Relaxed point defects in HfNb5C4 (C2/m)

Each is one defect in a periodic cell, named by the atoms that it adds and removes. Nearby atoms may have rearranged, and its site needn't be the most stable one. Unless it was free, the lattice is the bulk crystal's, which may come from another functional.

One interstitial H atom (C16HHf4Nb20), relaxed in r2SCAN with the lattice free:
41
Lattice="-5.3423 -1.5792 -6.1495 6.9017 -4.7302 0.0108 -6.9045 -7.8877 -0.0125" pbc="T T T"
C -3.145 -11.037 -5.628
C -10.047 -9.463 -5.639
C -3.141 -7.883 -5.621
C -3.141 -4.729 -5.621
Nb -7.865 -9.458 -5.22
Nb -0.962 -7.886 -5.207
Nb -7.866 -6.313 -5.22
Nb -0.961 -4.726 -5.206
C -5.68 -9.462 -4.569
C -5.68 -6.306 -4.569
C 1.218 -4.727 -4.555
C -5.68 -3.152 -4.566
Nb -3.534 -12.614 -4.168
Nb -3.537 -9.458 -4.16
Nb -3.536 -6.308 -4.158
Nb -3.528 -3.157 -4.161
H -8.206 -7.884 -3.566
Nb -6.124 -11.045 -3.095
Nb 0.776 -9.451 -3.085
Nb -6.138 -7.884 -3.097
Nb 0.783 -6.305 -3.081
Nb -1.796 -11.044 -2.017
Nb -1.802 -7.884 -2.016
Nb -1.803 -4.723 -2.016
Nb -1.794 -1.565 -2.016
C -6.547 -9.462 -1.613
C 0.35 -7.882 -1.606
C -6.547 -6.305 -1.613
C 0.35 -4.727 -1.605
Nb -4.375 -9.458 -0.971
Nb 2.53 -7.881 -0.954
Nb -4.379 -6.307 -0.979
Nb 2.529 -4.725 -0.952
C -2.197 -9.459 -0.556
C -2.195 -6.305 -0.56
C -2.196 -3.151 -0.555
C 4.709 -4.726 -0.537
Hf 0.001 -9.459 -0.014
Hf -6.899 -7.883 -0.017
Hf 0.005 -6.305 -0.018
Hf 0.003 -3.15 -0.012

One interstitial B atom (BC32Hf8Nb40), relaxed in r2SCAN with the lattice free:
81
Lattice="13.8246 0 0.0477 -12.2728 -6.3179 -6.1921 -12.2728 6.3179 -6.1921" pbc="T T T"
C -22.353 0.023 -11.868
Nb -20.174 -0.026 -11.412
C -11.112 -1.568 -10.762
C -17.956 0.011 -10.76
C -11.072 1.592 -10.758
Nb -8.912 -1.568 -10.369
Nb -15.82 0.017 -10.358
Nb -8.923 1.609 -10.338
B -6.771 -1.568 -9.752
Nb -11.483 -3.141 -9.275
Nb -4.642 -1.568 -9.25
Nb -11.483 0.006 -9.275
Nb -4.596 1.62 -9.244
Nb -7.128 -3.122 -8.17
Nb -14.078 -1.568 -8.207
Nb -7.128 -0.013 -8.17
Nb -14.078 1.591 -8.21
Nb -7.161 3.153 -8.181
C -11.925 -1.568 -7.797
C -11.927 1.589 -7.799
C -5.006 3.173 -7.756
C -4.981 -3.149 -7.741
C -4.981 0.014 -7.741
Nb -9.757 4.75 -7.172
Nb -9.735 -4.719 -7.144
Nb -2.827 -3.152 -7.109
Nb -9.743 -1.568 -7.123
Nb -2.827 0.017 -7.109
Nb -9.735 1.584 -7.144
Nb -2.83 3.169 -7.11
C -7.567 -4.727 -6.718
C -0.643 -3.149 -6.698
C -7.554 -1.568 -6.695
C -0.643 0.014 -6.698
C -7.567 1.592 -6.718
C -0.649 3.17 -6.702
C -7.564 4.75 -6.739
Hf -5.364 -4.731 -6.162
Hf -12.269 -3.147 -6.206
Hf -12.269 0.011 -6.206
Hf -5.364 1.595 -6.162
Hf -12.278 3.17 -6.206
Hf -5.356 4.75 -6.18
Hf -5.348 -1.568 -6.142
C -10.069 -3.145 -5.654
C -10.069 0.01 -5.654
C -10.08 3.16 -5.676
C -3.157 -4.726 -5.624
C -3.152 -1.568 -5.623
C -3.157 1.591 -5.624
C -3.164 4.75 -5.625
Nb -0.968 -4.726 -5.213
Nb -7.89 -3.165 -5.223
Nb -0.969 -1.568 -5.212
Nb -7.89 0.03 -5.223
Nb -0.968 1.591 -5.213
Nb -7.901 3.208 -5.22
Nb -0.98 4.75 -5.217
C -5.694 -3.147 -4.566
C 1.206 -1.568 -4.563
C -5.694 0.012 -4.566
C 1.2 1.591 -4.566
C -5.683 3.171 -4.568
Nb -3.539 -3.15 -4.161
Nb -3.539 0.014 -4.161
Nb -3.547 3.166 -4.166
Nb 3.352 -1.568 -4.145
Nb 3.349 1.574 -4.146
Nb 0.779 -3.151 -3.082
Nb -6.14 -1.568 -3.099
Nb 0.779 0.016 -3.082
Nb 7.677 1.562 -3.052
Nb -1.806 -1.568 -2.017
Nb 5.112 0.03 -1.989
Nb -1.805 1.592 -2.018
C 0.341 -1.568 -1.608
C 7.267 0.01 -1.564
C 0.346 1.594 -1.607
Nb 9.443 0.014 -0.918
C 11.624 0.012 -0.509
Hf -0.005 0.013 -0.014

One interstitial F atom (C32FHf8Nb40), relaxed in r2SCAN with the lattice free:
81
Lattice="-13.8281 -0.0011 -0.0334 15.3864 -6.3227 -6.1145 -15.3874 -6.3208 6.1099" pbc="T T T"
C 3.792 -6.303 -5.564
Nb 5.978 -6.311 -5.159
C 1.245 -7.887 -4.517
C 8.126 -6.307 -4.515
C 1.236 -4.72 -4.45
Nb 3.446 -7.895 -4.115
Nb 10.342 -6.316 -4.126
Nb 3.38 -4.726 -4.085
C -1.341 -6.28 -3.524
Nb -6.072 -7.885 -3.06
Nb 0.785 -6.444 -3.137
Nb -6.046 -4.736 -3.056
Nb 0.814 -9.53 -3.024
Nb -2.159 -4.765 -2.08
Nb -8.686 -9.458 -2
Nb -1.717 -7.822 -2.001
Nb -8.664 -6.308 -2.012
Nb -8.657 -3.14 -2.008
C -6.54 -9.465 -1.589
C -6.526 -6.305 -1.586
C -6.524 -3.149 -1.582
C 0.374 -11.045 -1.539
C 0.404 -7.855 -1.542
F 0.203 -4.722 -1.48
Nb -11.258 -11.044 -0.921
Nb -4.343 -9.462 -0.938
Nb -11.269 -7.866 -0.944
Nb -4.358 -6.301 -0.904
Nb -11.114 -4.716 -0.939
Nb -4.358 -3.147 -0.91
Nb -11.269 -1.574 -0.948
C -9.084 -11.046 -0.539
C -2.183 -9.459 -0.519
C -9.075 -7.887 -0.54
C -2.175 -6.301 -0.494
C -9.063 -4.724 -0.517
C -2.163 -3.157 -0.526
C -9.078 -1.564 -0.541
Hf -13.79 -12.617 -0.035
Hf -6.889 -11.049 0.004
Hf -13.803 -9.475 -0.01
Hf -6.875 -7.888 0.003
Hf -6.889 -4.726 0.01
Hf -6.881 -1.562 0.015
Hf -13.812 -6.351 0.103
Hf -13.821 -3.082 0.083
C -4.691 -11.044 0.528
C -11.589 -9.467 0.544
C -11.585 -6.282 0.515
C -11.59 -3.16 0.514
C -4.691 -1.578 0.544
C -4.684 -7.886 0.562
C -4.688 -4.726 0.568
Nb -16.336 -11.111 0.987
Nb -9.401 -9.464 0.958
Nb -2.532 -7.912 0.952
Nb -9.398 -6.328 0.963
Nb -2.496 -4.697 0.98
Nb -9.399 -3.121 0.963
Nb -2.547 -1.516 1.001
C -7.236 -9.47 1.597
C -14.151 -7.878 1.593
C -7.234 -6.306 1.602
C -14.15 -4.72 1.569
C -7.237 -3.146 1.602
Nb -5.095 -9.448 2.005
Nb -11.943 -7.889 2.004
Nb -18.926 -6.306 1.996
Nb -11.98 -4.721 1.983
Nb -18.925 -3.173 1.997
Nb -14.563 -9.315 2.999
Nb -21.481 -7.888 3.051
Nb -14.581 -6.271 3.088
Nb -21.493 -4.718 3.052
Nb -24.071 -6.306 4.119
Nb -17.173 -4.694 4.149
Nb -17.181 -7.898 4.156
C -21.933 -6.305 4.524
C -15.026 -7.908 4.555
Nb -19.757 -6.304 5.139
C -17.568 -6.3 5.592

One interstitial Cl atom (C32ClHf8Nb40), relaxed in r2SCAN with the lattice free:
81
Lattice="13.8161 -0.0065 -0.0058 -12.2385 -6.3347 -6.1718 -12.2445 6.3533 -6.1791" pbc="T T T"
Hf -10.639 -0.003 -12.333
C -22.241 -0.004 -11.774
Nb -20.056 -0.003 -11.368
C -10.983 -1.636 -10.747
C -17.901 0 -10.726
C -10.967 1.571 -10.663
Nb -8.77 -1.596 -10.308
Nb -15.77 -0.024 -10.327
Nb -8.83 1.576 -10.315
Nb -11.295 -0.238 -9.317
Nb -4.509 -1.597 -9.236
Nb -18.278 1.592 -9.229
Nb -14.476 1.645 -8.257
Nb -7.085 -0.017 -8.162
Nb -7.091 3.163 -8.165
Nb -7.101 -3.186 -8.149
Nb -14.028 -1.588 -8.124
C -4.966 -3.184 -7.756
C -4.954 -0.007 -7.754
Cl -12.005 1.53 -7.832
C -4.958 3.161 -7.757
C -11.874 -1.595 -7.736
C -11.841 4.73 -7.726
Nb -9.668 -4.775 -7.072
Nb -2.793 -3.185 -7.137
Nb -9.677 -1.604 -7.086
Nb -2.792 -0.01 -7.078
Nb -9.557 1.571 -7.054
Nb -2.801 3.161 -7.069
Nb -9.683 4.735 -7.085
C -7.497 -4.772 -6.687
C -0.601 -3.192 -6.688
C -7.496 -1.599 -6.693
C -0.596 -0.006 -6.706
C -7.474 1.573 -6.679
C -0.62 3.165 -6.669
C -7.496 4.747 -6.692
Hf -5.307 -4.768 -6.151
Hf -12.196 -3.198 -6.171
Hf -5.3 4.749 -6.157
Hf -5.303 -1.6 -6.144
Hf -5.309 1.575 -6.147
Hf 1.59 -0.109 -6.019
Hf 1.587 3.201 -6.027
C -3.111 -4.773 -5.628
C -10.006 -3.188 -5.591
C -3.115 -1.583 -5.62
C -9.998 -0.012 -5.608
C -3.117 1.574 -5.59
C -10.001 3.146 -5.611
C -3.111 4.749 -5.598
Nb -7.82 -3.183 -5.197
Nb -0.97 -1.651 -5.169
Nb -7.814 -0.025 -5.192
Nb -0.927 1.54 -5.192
Nb -7.815 3.175 -5.19
Nb -0.96 4.769 -5.226
Nb -0.925 -4.703 -5.142
C 1.254 1.556 -4.563
C -5.685 -3.182 -4.549
C 1.274 -1.588 -4.547
C -5.657 -0.012 -4.544
C -5.656 3.161 -4.546
Nb -3.478 -3.17 -4.177
Nb 3.475 -1.598 -4.135
Nb -3.521 0.013 -4.128
Nb 3.433 1.564 -4.136
Nb -3.525 3.162 -4.127
C -1.343 -3.204 -3.543
Nb 0.814 -2.996 -3.173
Nb 7.754 -1.605 -3.059
Nb 7.722 1.559 -3.061
Nb 0.823 0.052 -3.037
Nb 0.823 3.101 -3.044
Nb -1.72 -1.657 -2.009
Nb 5.139 -0.027 -1.98
Nb -1.789 1.538 -1.957
C 7.282 -0.022 -1.581
C 0.372 1.562 -1.544
Nb 9.474 -0.023 -0.923
C 11.637 -0.033 -0.51

One interstitial Li atom (C32Hf8LiNb40), relaxed in r2SCAN with the lattice free:
81
Lattice="13.8435 0 0.0451 -12.2884 -6.3206 -6.2005 -12.2884 6.3206 -6.2005" pbc="T T T"
C -22.373 -0.009 -11.884
Nb -20.182 -0.009 -11.436
C -11.095 -1.594 -10.787
C -17.997 -0.009 -10.782
C -11.095 1.576 -10.787
Nb -8.932 -1.646 -10.435
Nb -15.837 -0.009 -10.374
Nb -8.932 1.628 -10.435
Nb -18.401 -1.594 -9.296
Nb -11.563 -0.009 -9.297
Nb -18.401 1.576 -9.296
Li -9.197 -0.009 -8.792
Nb -7.16 -3.152 -8.187
Nb -14.113 -1.594 -8.217
Nb -14.113 1.576 -8.217
Nb -7.16 3.134 -8.187
Nb -7.025 -0.009 -8.133
C -5.011 -3.171 -7.767
C -11.956 -1.588 -7.809
C -11.956 1.57 -7.809
C -5.011 3.152 -7.767
C -4.956 -0.009 -7.748
Nb -9.751 -4.754 -7.181
Nb -9.751 4.736 -7.181
Nb -2.836 -3.171 -7.119
Nb -9.767 -1.611 -7.095
Nb -2.823 -0.009 -7.107
Nb -9.767 1.593 -7.095
Nb -2.836 3.153 -7.119
C -7.563 -4.749 -6.729
C -0.654 -3.17 -6.712
C -7.548 -1.591 -6.705
C -0.644 -0.009 -6.708
C -7.548 1.573 -6.705
C -0.654 3.152 -6.712
C -7.563 4.731 -6.729
Hf -5.362 -4.751 -6.177
Hf -12.304 -3.165 -6.224
Hf -5.344 -1.599 -6.151
Hf -12.293 -0.009 -6.208
Hf -5.344 1.581 -6.151
Hf -12.304 3.147 -6.224
Hf -5.362 4.733 -6.177
C -10.082 -3.16 -5.672
C -10.082 3.142 -5.672
C -3.162 -4.75 -5.632
C -3.152 -1.59 -5.622
C -10.085 -0.009 -5.641
C -3.152 1.572 -5.622
C -3.162 4.732 -5.632
Nb -0.979 -4.745 -5.231
Nb -7.887 -3.175 -5.235
Nb -0.973 -1.589 -5.219
Nb -7.887 -0.009 -5.225
Nb -0.973 1.571 -5.219
Nb -7.887 3.156 -5.235
Nb -0.979 4.727 -5.231
C -5.709 -3.172 -4.577
C 1.2 -1.589 -4.571
C -5.702 -0.009 -4.569
C 1.2 1.571 -4.571
C -5.709 3.154 -4.577
Nb -3.547 -3.175 -4.165
Nb -3.545 -0.009 -4.16
Nb -3.547 3.156 -4.165
Nb 3.349 -1.581 -4.133
Nb 3.349 1.563 -4.133
Nb 0.781 -3.166 -3.088
Nb 7.706 -1.589 -3.05
Nb 0.763 -0.009 -3.09
Nb 7.706 1.571 -3.05
Nb 0.781 3.148 -3.088
Nb -1.818 -1.587 -2.019
Nb 5.122 -0.009 -1.985
Nb -1.818 1.569 -2.019
C 0.34 -1.592 -1.615
C 7.272 -0.009 -1.572
C 0.34 1.574 -1.615
Nb 9.451 -0.009 -0.921
C 11.636 -0.009 -0.514
Hf -0.005 -0.009 -0.021
